Relaxed point defects in Cr3Si4 (I4/mmm)

Each is one defect in a periodic cell, named by the atoms that it adds and removes. Nearby atoms may have rearranged, and its site needn't be the most stable one. Unless it was free, the lattice is the bulk crystal's, which may come from another functional.

Ga in place of one Cr atom (Cr29GaSi40), relaxed in r2SCAN:
70
Lattice="-3.0233 -9.0699 0 -9.0699 3.0233 0 -4.5349 -1.5116 -8.8739" pbc="T T T"
Cr -7.561 -10.576 -8.872
Cr -13.608 -7.561 -8.869
Cr -10.582 -7.556 -8.872
Cr -7.553 -7.553 -8.869
Cr -13.6 -4.54 -8.87
Cr -13.605 -1.514 -8.872
Si -9.067 -6.046 -7.655
Si -12.099 -3.025 -7.655
Si -6.049 -3.028 -7.657
Si -9.069 0.003 -7.655
Si -9.075 -9.064 -7.648
Si -12.09 -6.051 -7.646
Si -15.112 -6.043 -7.647
Si -6.046 -6.045 -7.647
Si -9.073 -3.02 -7.645
Si -12.09 -0.006 -7.649
Si -13.607 -7.562 -6.294
Si -10.57 -7.566 -6.303
Si -7.556 -7.558 -6.294
Si -13.611 -4.546 -6.301
Si -10.582 -4.536 -6.304
Si -7.549 -4.525 -6.301
Si -4.537 -4.533 -6.296
Si -10.593 -1.503 -6.301
Si -7.556 -1.509 -6.294
Si -4.537 -1.511 -6.345
Cr -6.026 -9.051 -5.17
Cr -12.081 -6.043 -5.157
Cr -9.074 -6.034 -5.159
Cr -6.046 -6.046 -5.16
Cr -12.087 -3.034 -5.159
Cr -9.081 -3.027 -5.165
Cr -6.069 -3.043 -5.175
Cr -12.075 -0.021 -5.172
Cr -9.07 -0.002 -5.161
Cr -6.066 0.021 -5.171
Ga -4.535 -1.513 -3.801
Cr -10.606 -7.533 -3.721
Cr -7.562 -7.538 -3.708
Cr -4.509 -7.535 -3.72
Cr -7.583 -4.559 -3.721
Cr -4.531 -4.555 -3.708
Cr -10.582 -4.535 -3.718
Cr -10.557 -1.537 -3.722
Cr -7.579 -1.514 -3.707
Cr -10.561 1.515 -3.707
Si -12.095 -6.036 -2.561
Si -9.08 -6.049 -2.562
Si -6.047 -6.046 -2.562
Si -6.12 -3.1 -2.56
Si -2.947 -3.097 -2.559
Si -12.083 -3.022 -2.562
Si -9.068 -3.033 -2.563
Si -9.07 0.001 -2.561
Si -6.122 0.072 -2.559
Si -2.951 0.077 -2.557
Si -7.561 -7.564 -1.232
Si -4.515 -7.531 -1.208
Si -7.579 -4.561 -1.208
Si -10.58 -4.533 -1.213
Si -4.532 -4.529 -1.232
Si -10.556 -1.533 -1.208
Si -7.553 -1.515 -1.232
Si -4.536 -1.512 -1.178
Si -1.519 -1.511 -1.231
Si -7.582 1.531 -1.208
Cr -6.046 -3.024 -0.016
Cr -3.025 -3.023 -0.017
Cr -6.047 -0.002 -0.017
Cr -3.026 0.001 -0.017

Ga in place of one Si atom (Cr30GaSi39), relaxed in r2SCAN:
70
Lattice="-3.0233 -9.0699 0 -9.0699 3.0233 0 -4.5349 -1.5116 -8.8739" pbc="T T T"
Si -9.078 -9.063 -7.661
Si -15.109 -6.039 -7.661
Si -12.097 -6.047 -7.654
Si -9.069 -6.05 -7.654
Si -6.047 -6.046 -7.651
Si -12.093 -3.02 -7.654
Si -9.066 -3.023 -7.654
Si -6.054 -3.031 -7.661
Si -12.085 -0.007 -7.661
Si -9.07 -0.001 -7.651
Si -13.616 -7.558 -6.299
Si -10.59 -7.551 -6.308
Si -7.558 -7.57 -6.299
Si -13.598 -4.526 -6.308
Si -10.582 -4.535 -6.309
Si -7.564 -4.544 -6.308
Si -4.534 -4.523 -6.299
Si -10.573 -1.518 -6.308
Si -7.546 -1.512 -6.299
Ga -4.535 -1.512 -6.309
Cr -12.09 -6.043 -5.155
Cr -9.072 -6.043 -5.156
Cr -6.046 -6.046 -5.157
Cr -12.09 -3.026 -5.156
Cr -9.073 -3.026 -5.156
Cr -9.07 0 -5.157
Cr -6.012 -9.036 -5.129
Cr -6.081 -3.057 -5.129
Cr -12.059 -0.035 -5.129
Cr -6.081 0.035 -5.129
Cr -10.581 -7.559 -3.72
Cr -7.559 -7.551 -3.716
Cr -4.535 -7.556 -3.72
Cr -10.58 -4.533 -3.721
Cr -7.559 -4.535 -3.719
Cr -4.535 -4.542 -3.716
Cr -10.581 -1.513 -3.719
Cr -7.565 -1.513 -3.716
Cr -4.535 -1.512 -3.718
Cr -10.576 1.511 -3.718
Si -12.094 -6.044 -2.566
Si -9.071 -6.047 -2.568
Si -6.047 -6.046 -2.569
Si -12.092 -3.022 -2.568
Si -9.07 -3.025 -2.568
Si -6.045 -3.022 -2.566
Si -3.025 -3.022 -2.566
Si -9.07 -0.001 -2.569
Si -6.045 -0.002 -2.566
Si -3.026 -0.002 -2.566
Si -7.559 -7.556 -1.223
Si -4.534 -7.558 -1.225
Si -10.582 -4.535 -1.224
Si -7.558 -4.534 -1.222
Si -4.536 -4.536 -1.223
Si -10.581 -1.512 -1.222
Si -7.559 -1.512 -1.223
Si -4.536 -1.513 -1.223
Si -1.509 -1.511 -1.226
Si -7.56 1.513 -1.225
Cr -12.093 -6.046 -0.038
Cr -9.066 -6.046 -0.003
Cr -6.049 -6.045 -0.003
Cr -3.023 -6.042 -0.003
Cr -9.068 -3.022 -0.003
Cr -6.047 -3.023 -0.002
Cr -3.025 -3.025 -0.004
Cr -9.07 -0.004 -0.003
Cr -6.045 -0.002 -0.004
Cr -3.028 0 -0.004

Mg in place of one Cr atom (Cr29MgSi40), relaxed in r2SCAN:
70
Lattice="-3.0233 -9.0699 0 -9.0699 3.0233 0 -4.5349 -1.5116 -8.8739" pbc="T T T"
Cr -13.606 -7.559 -8.871
Cr -10.583 -7.555 -8.872
Cr -7.554 -7.554 -8.871
Cr -13.6 -4.538 -8.871
Cr -13.605 -1.515 -8.872
Cr -4.536 -1.507 -8.862
Si -9.068 -6.048 -7.654
Si -12.099 -3.025 -7.654
Si -9.072 -3.021 -7.652
Si -6.05 -3.03 -7.651
Si -9.07 0.004 -7.653
Si -9.077 -9.061 -7.646
Si -12.091 -6.05 -7.649
Si -15.109 -6.04 -7.645
Si -6.045 -6.046 -7.648
Si -12.088 -0.007 -7.646
Si -13.608 -7.561 -6.296
Si -10.577 -7.561 -6.307
Si -7.556 -7.559 -6.297
Si -13.606 -4.54 -6.305
Si -10.581 -4.536 -6.308
Si -7.555 -4.531 -6.307
Si -4.536 -4.533 -6.298
Si -10.587 -1.509 -6.307
Si -7.556 -1.51 -6.297
Si -4.536 -1.511 -6.34
Cr -6 -9.026 -5.177
Cr -12.078 -6.043 -5.151
Cr -9.075 -6.031 -5.154
Cr -6.045 -6.046 -5.154
Cr -6.094 -3.067 -5.181
Cr -12.086 -3.038 -5.154
Cr -9.085 -3.028 -5.158
Cr -12.051 -0.047 -5.178
Cr -9.07 -0.001 -5.155
Cr -6.09 0.047 -5.177
Mg -4.535 -1.511 -3.826
Cr -10.604 -7.532 -3.721
Cr -7.561 -7.541 -3.717
Cr -4.509 -7.537 -3.721
Cr -7.583 -4.557 -3.723
Cr -4.532 -4.553 -3.717
Cr -10.582 -4.536 -3.717
Cr -10.56 -1.537 -3.723
Cr -7.577 -1.513 -3.717
Cr -10.563 1.515 -3.715
Si -9.078 -6.051 -2.557
Si -12.097 -6.039 -2.557
Si -6.046 -6.046 -2.561
Si -6.106 -3.084 -2.559
Si -2.962 -3.083 -2.558
Si -12.086 -3.02 -2.557
Si -9.066 -3.031 -2.56
Si -9.07 0.001 -2.559
Si -6.108 0.059 -2.557
Si -2.964 0.062 -2.555
Si -7.56 -7.564 -1.227
Si -4.521 -7.536 -1.207
Si -7.573 -4.555 -1.211
Si -10.58 -4.533 -1.211
Si -4.533 -4.528 -1.228
Si -10.561 -1.527 -1.21
Si -7.553 -1.514 -1.228
Si -4.536 -1.512 -1.189
Si -1.52 -1.512 -1.223
Si -7.577 1.525 -1.206
Cr -6.049 -3.027 -0.005
Cr -3.023 -3.028 -0.007
Cr -6.049 0 -0.007
Cr -3.024 0.004 -0.008

Mg in place of one Si atom (Cr30MgSi39), relaxed in r2SCAN:
70
Lattice="-3.0233 -9.0699 0 -9.0699 3.0233 0 -4.5349 -1.5116 -8.8739" pbc="T T T"
Cr -16.624 -7.556 -8.873
Cr -10.629 -4.582 -8.817
Cr -7.512 -4.584 -8.818
Cr -10.627 -1.466 -8.818
Cr -7.512 -1.465 -8.818
Si -9.073 -9.059 -7.651
Si -15.111 -6.041 -7.659
Si -9.071 -3.025 -7.653
Si -12.094 -0.002 -7.651
Si -12.095 -6.051 -7.647
Si -9.071 -6.051 -7.644
Si -6.04 -6.049 -7.648
Si -12.097 -3.024 -7.644
Si -6.045 -3.028 -7.648
Si -9.07 0.005 -7.645
Si -13.605 -7.557 -6.311
Si -10.584 -7.555 -6.302
Si -7.555 -7.555 -6.311
Si -13.601 -4.536 -6.305
Si -10.585 -4.54 -6.309
Si -7.556 -4.541 -6.311
Si -4.534 -4.538 -6.308
Si -10.584 -1.511 -6.311
Si -7.557 -1.508 -6.317
Si -4.535 -1.507 -6.34
Cr -6.045 -9.068 -5.166
Cr -9.07 -3.025 -5.157
Cr -6.043 -3.024 -5.159
Cr -12.097 0.004 -5.161
Cr -6.043 0.007 -5.161
Cr -9.07 -6.051 -5.142
Cr -6.041 -6.052 -5.147
Cr -12.098 -6.05 -5.145
Cr -12.096 -3.025 -5.142
Cr -9.071 0.005 -5.144
Cr -4.534 -1.512 -3.847
Cr -10.589 -7.554 -3.718
Cr -7.557 -7.552 -3.73
Cr -4.532 -7.551 -3.719
Cr -10.583 -4.536 -3.721
Cr -7.561 -4.543 -3.724
Cr -4.536 -4.543 -3.73
Cr -10.575 -1.515 -3.724
Cr -7.565 -1.51 -3.736
Cr -10.574 1.512 -3.73
Si -9.067 -6.056 -2.557
Si -12.103 -6.049 -2.557
Si -6.048 -6.046 -2.55
Si -12.096 -3.013 -2.557
Si -9.06 -3.021 -2.562
Si -6.062 -3.038 -2.603
Si -3.008 -3.039 -2.602
Si -9.07 -0.001 -2.551
Si -6.061 0.014 -2.601
Si -3.009 0.014 -2.601
Mg -4.535 -1.513 -1.251
Si -7.557 -7.608 -1.209
Si -4.532 -7.549 -1.215
Si -10.581 -4.534 -1.224
Si -7.563 -4.542 -1.216
Si -4.537 -4.485 -1.21
Si -10.572 -1.516 -1.216
Si -7.509 -1.512 -1.21
Si -1.561 -1.513 -1.21
Si -7.567 1.515 -1.216
Cr -9.07 -6.042 -0.001
Cr -6.048 -6.045 -0.002
Cr -3.022 -6.049 -0.001
Cr -9.072 -3.024 -0.001
Cr -9.069 -0.002 -0.003

Cu in place of one Cr atom (Cr29CuSi40, net moment 1.5 μB), relaxed in r2SCAN:
70
Lattice="-3.0233 -9.0699 0 -9.0699 3.0233 0 -4.5349 -1.5116 -8.8739" pbc="T T T"
Si -12.091 -6.05 -7.656
Si -9.067 -6.046 -7.66
Si -6.046 -6.046 -7.655
Si -12.098 -3.024 -7.66
Si -6.039 -3.017 -7.651
Si -9.069 0.002 -7.658
Si -9.063 -9.076 -7.648
Si -15.123 -6.054 -7.646
Si -9.071 -3.02 -7.642
Si -12.101 0.006 -7.648
Si -13.607 -7.56 -6.301
Si -10.575 -7.562 -6.313
Si -7.558 -7.559 -6.302
Si -13.606 -4.54 -6.312
Si -10.583 -4.536 -6.311
Si -7.553 -4.531 -6.31
Si -4.535 -4.533 -6.302
Si -10.589 -1.506 -6.31
Si -7.553 -1.51 -6.299
Si -4.536 -1.511 -6.265
Cr -6.022 -9.048 -5.161
Cr -12.08 -6.045 -5.159
Cr -9.072 -6.033 -5.161
Cr -6.045 -6.047 -5.163
Cr -12.09 -3.036 -5.161
Cr -9.083 -3.025 -5.163
Cr -6.071 -3.046 -5.163
Cr -12.072 -0.024 -5.162
Cr -9.07 -0.001 -5.163
Cr -6.068 0.025 -5.161
Cr -10.592 -7.543 -3.722
Cr -7.559 -7.54 -3.724
Cr -4.52 -7.549 -3.722
Cr -4.534 -4.555 -3.724
Cr -10.582 -4.536 -3.719
Cr -7.573 -4.545 -3.722
Cr -10.572 -1.526 -3.722
Cr -7.579 -1.511 -3.723
Cr -10.562 1.513 -3.723
Cu -4.535 -1.511 -3.615
Si -12.091 -6.045 -2.562
Si -9.072 -6.045 -2.564
Si -6.046 -6.047 -2.565
Si -12.091 -3.027 -2.564
Si -9.072 -3.026 -2.565
Si -6.071 -3.047 -2.582
Si -2.999 -3.047 -2.581
Si -9.071 0.001 -2.563
Si -6.072 0.024 -2.581
Si -2.998 0.025 -2.579
Si -7.558 -7.565 -1.233
Si -4.529 -7.549 -1.216
Si -10.58 -4.534 -1.215
Si -7.565 -4.545 -1.221
Si -4.533 -4.528 -1.234
Si -10.574 -1.519 -1.219
Si -7.553 -1.512 -1.234
Si -4.535 -1.51 -1.167
Si -1.52 -1.512 -1.23
Si -7.565 1.518 -1.216
Cr -3.024 -9.069 -0.002
Cr -9.07 -6.048 0
Cr -6.045 -6.046 -0.002
Cr -3.022 -6.045 0
Cr -9.069 -3.026 -0.001
Cr -6.045 -3.022 -0.011
Cr -3.025 -3.021 -0.009
Cr -9.07 -0.001 -0.001
Cr -6.047 -0.001 -0.01
Cr -3.025 -0.001 -0.009

Cu in place of one Si atom (Cr30CuSi39), relaxed in r2SCAN:
70
Lattice="-3.0233 -9.0699 0 -9.0699 3.0233 0 -4.5349 -1.5116 -8.8739" pbc="T T T"
Cr -16.62 -7.557 -8.869
Cr -10.582 -7.557 -8.871
Cr -13.605 -1.513 -8.871
Cr -10.628 -4.579 -8.835
Cr -7.515 -4.582 -8.836
Cr -10.625 -1.467 -8.836
Cr -7.513 -1.467 -8.836
Si -9.07 -3.024 -7.756
Si -9.071 -9.059 -7.65
Si -15.111 -6.041 -7.656
Si -6.051 -3.029 -7.652
Si -12.093 -0.001 -7.65
Si -12.097 -6.05 -7.647
Si -6.042 -6.051 -7.648
Si -9.071 -6.047 -7.649
Si -12.094 -3.024 -7.649
Si -9.07 0.002 -7.649
Si -13.602 -7.559 -6.306
Si -10.583 -7.555 -6.302
Si -7.557 -7.553 -6.306
Si -13.601 -4.534 -6.303
Si -10.574 -4.528 -6.322
Si -7.568 -4.529 -6.324
Si -4.535 -4.539 -6.305
Si -10.572 -1.522 -6.324
Si -7.57 -1.519 -6.327
Si -4.536 -1.51 -6.341
Cr -6.045 -9.07 -5.149
Cr -12.093 -6.05 -5.142
Cr -9.068 -6.042 -5.144
Cr -6.044 -6.048 -5.144
Cr -12.092 -3.026 -5.144
Cr -9.072 -3.022 -5.149
Cr -6.05 -3.022 -5.149
Cr -12.096 0.001 -5.146
Cr -9.071 -0.002 -5.147
Cr -6.044 0.003 -5.146
Cr -4.534 -1.513 -3.859
Cr -10.575 -7.565 -3.723
Cr -7.557 -7.559 -3.723
Cr -4.543 -7.565 -3.721
Cr -10.582 -4.536 -3.724
Cr -7.551 -4.529 -3.728
Cr -4.537 -4.535 -3.724
Cr -10.589 -1.504 -3.728
Cr -7.557 -1.51 -3.729
Cr -10.581 1.511 -3.722
Si -12.099 -6.052 -2.562
Si -9.064 -6.053 -2.562
Si -6.048 -6.046 -2.558
Si -12.099 -3.016 -2.562
Si -9.063 -3.017 -2.565
Si -9.069 -0.001 -2.559
Si -5.997 -2.972 -2.541
Si -3.074 -2.974 -2.539
Si -5.995 -0.052 -2.539
Si -3.074 -0.052 -2.538
Cu -4.535 -1.512 -1.289
Si -7.557 -7.586 -1.209
Si -4.542 -7.562 -1.224
Si -10.581 -4.534 -1.226
Si -7.551 -4.53 -1.225
Si -4.537 -4.507 -1.209
Si -10.586 -1.505 -1.225
Si -7.531 -1.511 -1.21
Si -1.539 -1.513 -1.209
Si -7.553 1.504 -1.224
Cr -3.022 -6.053 0.001
Cr -9.07 -6.039 0.001
Cr -9.076 -3.024 0

Ni in place of one Cr atom (Cr29NiSi40, net moment 1.5 μB), relaxed in r2SCAN:
70
Lattice="-3.0233 -9.0699 0 -9.0699 3.0233 0 -4.5349 -1.5116 -8.8739" pbc="T T T"
Si -9.059 -9.079 -7.651
Si -12.093 -6.05 -7.658
Si -9.068 -6.047 -7.66
Si -6.046 -6.047 -7.657
Si -12.097 -3.023 -7.66
Si -6.036 -3.014 -7.652
Si -12.104 0.01 -7.651
Si -9.069 0.001 -7.658
Si -15.126 -6.057 -7.649
Si -9.07 -3.02 -7.642
Si -13.607 -7.56 -6.306
Si -10.577 -7.56 -6.315
Si -7.558 -7.56 -6.306
Si -13.605 -4.538 -6.315
Si -10.583 -4.536 -6.311
Si -7.555 -4.533 -6.313
Si -4.535 -4.533 -6.306
Si -10.587 -1.509 -6.313
Si -7.554 -1.51 -6.303
Si -4.536 -1.511 -6.248
Cr -6.027 -9.053 -5.161
Cr -12.082 -6.049 -5.159
Cr -9.068 -6.035 -5.161
Cr -6.046 -6.047 -5.163
Cr -12.095 -3.035 -5.161
Cr -9.081 -3.021 -5.161
Cr -6.066 -3.04 -5.16
Cr -12.078 -0.019 -5.16
Cr -9.07 0 -5.163
Cr -6.063 0.02 -5.16
Cr -10.582 -7.551 -3.722
Cr -4.529 -7.559 -3.722
Cr -7.557 -7.549 -3.731
Cr -10.582 -4.535 -3.718
Cr -7.565 -4.535 -3.721
Cr -4.536 -4.545 -3.73
Cr -10.582 -1.518 -3.721
Cr -7.569 -1.509 -3.73
Cr -10.572 1.51 -3.73
Ni -4.535 -1.509 -3.516
Si -12.09 -6.051 -2.566
Si -9.067 -6.043 -2.568
Si -6.046 -6.047 -2.569
Si -12.097 -3.029 -2.568
Si -9.074 -3.02 -2.568
Si -6.048 -3.021 -2.584
Si -3.025 -3.024 -2.583
Si -9.071 0.001 -2.567
Si -6.046 0.002 -2.583
Si -3.02 -0.001 -2.582
Si -7.557 -7.564 -1.231
Si -4.534 -7.558 -1.222
Si -10.581 -4.535 -1.22
Si -7.559 -4.536 -1.225
Si -4.535 -4.529 -1.232
Si -10.582 -1.513 -1.224
Si -7.554 -1.51 -1.232
Si -4.535 -1.51 -1.173
Si -1.519 -1.513 -1.229
Si -7.557 1.512 -1.222
Cr -12.094 -6.048 -0.009
Cr -9.068 -6.047 -0.003
Cr -6.044 -6.047 -0.004
Cr -3.024 -6.046 -0.003
Cr -9.07 -3.025 -0.003
Cr -6.046 -3.021 -0.006
Cr -3.025 -3.02 -0.005
Cr -9.07 -0.001 -0.004
Cr -6.047 -0.001 -0.005
Cr -3.025 -0.001 -0.005

Ni in place of one Si atom (Cr30NiSi39, net moment 0.6 μB), relaxed in r2SCAN:
70
Lattice="-3.0233 -9.0699 0 -9.0699 3.0233 0 -4.5349 -1.5116 -8.8739" pbc="T T T"
Si -12.101 -6.053 -7.654
Si -9.062 -6.053 -7.654
Si -6.047 -6.046 -7.652
Si -12.099 -3.015 -7.654
Si -9.062 -3.016 -7.654
Si -9.07 -0.001 -7.652
Si -8.984 -9.154 -7.618
Si -15.201 -6.132 -7.617
Si -5.963 -2.938 -7.618
Si -12.179 0.084 -7.618
Si -13.628 -7.559 -6.298
Si -10.57 -7.57 -6.332
Si -7.558 -7.581 -6.297
Si -13.617 -4.546 -6.331
Si -10.582 -4.535 -6.322
Si -7.545 -4.523 -6.33
Si -4.536 -4.51 -6.297
Si -10.593 -1.499 -6.331
Si -7.534 -1.511 -6.296
Ni -4.535 -1.512 -6.331
Cr -12.081 -6.051 -5.153
Cr -9.063 -6.034 -5.156
Cr -6.047 -6.045 -5.151
Cr -12.098 -3.033 -5.156
Cr -9.081 -3.019 -5.155
Cr -9.069 -0.002 -5.152
Cr -6.016 -9.041 -5.113
Cr -6.079 -3.051 -5.112
Cr -12.065 -0.033 -5.112
Cr -6.074 0.032 -5.112
Cr -4.536 -1.512 -3.764
Cr -10.574 -7.562 -3.736
Cr -4.538 -7.556 -3.736
Cr -7.557 -7.548 -3.726
Cr -10.577 -4.53 -3.733
Cr -7.559 -4.532 -3.728
Cr -4.537 -4.544 -3.725
Cr -10.584 -1.514 -3.729
Cr -7.568 -1.512 -3.725
Cr -10.577 1.505 -3.733
Si -12.09 -6.047 -2.567
Si -9.072 -6.044 -2.568
Si -6.046 -6.046 -2.564
Si -12.093 -3.029 -2.568
Si -9.074 -3.024 -2.565
Si -6.041 -3.015 -2.564
Si -3.032 -3.017 -2.566
Si -9.07 0.002 -2.566
Si -6.039 -0.006 -2.566
Si -3.027 -0.007 -2.568
Si -7.558 -7.555 -1.218
Si -4.538 -7.557 -1.217
Si -10.578 -4.532 -1.215
Si -7.557 -4.537 -1.217
Si -4.531 -4.538 -1.218
Si -10.584 -1.511 -1.217
Si -7.566 -1.512 -1.218
Si -4.535 -1.507 -1.217
Si -1.512 -1.516 -1.218
Si -7.553 1.508 -1.217
Cr -12.093 -6.047 -0.109
Cr -9.067 -6.048 0
Cr -6.042 -6.049 -0.001
Cr -3.022 -6.044 -0.001
Cr -9.072 -3.027 0
Cr -6.046 -3.022 -0.003
Cr -3.022 -3.019 -0.003
Cr -9.071 -0.003 -0.001
Cr -6.05 0.001 -0.003
Cr -3.026 0.001 -0.003

Fe in place of one Cr atom (Cr29FeSi40, net moment 2.5 μB), relaxed in r2SCAN:
70
Lattice="-3.0233 -9.0699 0 -9.0699 3.0233 0 -4.5349 -1.5116 -8.8739" pbc="T T T"
Si -12.092 -6.047 -7.656
Si -9.069 -6.046 -7.656
Si -6.047 -6.047 -7.655
Si -12.094 -3.024 -7.657
Si -6.041 -3.017 -7.65
Si -9.069 0 -7.656
Si -9.063 -9.076 -7.65
Si -15.122 -6.053 -7.649
Si -9.07 -3.022 -7.648
Si -12.1 0.006 -7.65
Si -13.604 -7.559 -6.306
Si -10.579 -7.559 -6.311
Si -7.558 -7.558 -6.306
Si -13.605 -4.537 -6.311
Si -10.582 -4.536 -6.307
Si -7.556 -4.534 -6.309
Si -4.535 -4.535 -6.306
Si -10.584 -1.51 -6.31
Si -7.557 -1.511 -6.304
Si -4.535 -1.512 -6.265
Cr -6.033 -9.058 -5.158
Cr -12.086 -6.048 -5.157
Cr -9.069 -6.04 -5.158
Cr -6.046 -6.047 -5.161
Cr -12.094 -3.03 -5.158
Cr -9.077 -3.022 -5.158
Cr -6.06 -3.036 -5.158
Cr -12.081 -0.013 -5.158
Cr -9.07 0 -5.161
Cr -6.059 0.014 -5.158
Cr -10.581 -7.554 -3.719
Cr -7.557 -7.55 -3.725
Cr -4.531 -7.56 -3.719
Cr -10.582 -4.536 -3.716
Cr -7.562 -4.534 -3.719
Cr -4.536 -4.544 -3.725
Cr -10.583 -1.516 -3.719
Cr -7.568 -1.51 -3.724
Cr -10.573 1.511 -3.725
Fe -4.535 -1.511 -3.626
Si -12.09 -6.049 -2.566
Si -9.068 -6.043 -2.568
Si -6.046 -6.047 -2.569
Si -12.096 -3.028 -2.568
Si -9.074 -3.021 -2.568
Si -6.043 -3.017 -2.579
Si -3.029 -3.019 -2.579
Si -9.07 0.001 -2.568
Si -6.041 -0.003 -2.579
Si -3.026 -0.006 -2.578
Si -7.557 -7.561 -1.227
Si -4.536 -7.559 -1.221
Si -10.581 -4.535 -1.219
Si -7.558 -4.534 -1.224
Si -4.535 -4.532 -1.228
Si -10.584 -1.511 -1.223
Si -7.557 -1.511 -1.228
Si -4.535 -1.51 -1.196
Si -1.515 -1.513 -1.225
Si -7.556 1.51 -1.221
Cr -9.069 -6.047 -0.001
Cr -6.046 -6.046 -0.002
Cr -3.024 -6.047 -0.001
Cr -9.07 -3.023 -0.002
Cr -6.046 -3.022 -0.003
Cr -3.025 -3.022 -0.003
Cr -9.07 0 -0.002
Cr -6.046 -0.001 -0.003
Cr -3.024 -0.001 -0.002
Cr -9.07 3.022 -0.004

Fe in place of one Si atom (Cr30FeSi39, net moment 4.5 μB), relaxed in r2SCAN:
70
Lattice="-3.0233 -9.0699 0 -9.0699 3.0233 0 -4.5349 -1.5116 -8.8739" pbc="T T T"
Cr -7.558 -10.58 -8.871
Cr -10.61 -4.563 -8.843
Cr -7.531 -4.564 -8.843
Cr -10.609 -1.485 -8.844
Cr -7.531 -1.484 -8.843
Si -9.068 -9.059 -7.651
Si -15.112 -6.042 -7.656
Si -9.071 -3.025 -7.697
Si -12.096 0.002 -7.651
Si -12.098 -6.052 -7.649
Si -9.071 -6.052 -7.646
Si -6.04 -6.053 -7.65
Si -12.098 -3.025 -7.646
Si -6.044 -3.027 -7.648
Si -9.071 0.006 -7.646
Si -13.603 -7.559 -6.306
Si -10.584 -7.556 -6.301
Si -7.556 -7.553 -6.306
Si -13.601 -4.535 -6.302
Si -10.58 -4.534 -6.309
Si -7.561 -4.535 -6.311
Si -4.534 -4.54 -6.305
Si -10.579 -1.516 -6.312
Si -7.565 -1.513 -6.315
Si -4.536 -1.509 -6.327
Cr -6.044 -9.068 -5.156
Cr -6.044 -6.048 -5.151
Cr -9.072 -3.023 -5.158
Cr -6.048 -3.024 -5.154
Cr -12.094 -0.001 -5.153
Cr -9.071 0.001 -5.152
Cr -6.047 0.005 -5.153
Cr -12.093 -6.049 -5.148
Cr -9.069 -6.045 -5.149
Cr -12.094 -3.026 -5.149
Cr -4.534 -1.512 -3.811
Cr -10.578 -7.562 -3.715
Cr -7.558 -7.552 -3.725
Cr -4.539 -7.563 -3.715
Cr -10.582 -4.536 -3.718
Cr -7.554 -4.532 -3.719
Cr -4.535 -4.542 -3.725
Cr -10.586 -1.508 -3.719
Cr -7.565 -1.511 -3.728
Cr -10.574 1.512 -3.724
Si -12.096 -6.048 -2.563
Si -9.067 -6.049 -2.564
Si -6.048 -6.046 -2.561
Si -12.095 -3.02 -2.564
Si -9.067 -3.021 -2.567
Si -6.023 -2.998 -2.565
Si -3.048 -2.998 -2.564
Si -9.07 -0.001 -2.563
Si -6.021 -0.026 -2.563
Si -3.049 -0.025 -2.563
Fe -4.535 -1.513 -1.268
Si -7.559 -7.581 -1.215
Si -4.539 -7.559 -1.224
Si -10.581 -4.534 -1.224
Si -7.554 -4.532 -1.225
Si -4.535 -4.512 -1.215
Si -10.583 -1.508 -1.225
Si -7.536 -1.512 -1.216
Si -1.534 -1.512 -1.215
Si -7.556 1.507 -1.224
Cr -9.071 -6.045 0
Cr -6.047 -6.046 0
Cr -3.022 -6.046 0
Cr -9.069 -3.024 0
Cr -9.069 -0.001 0
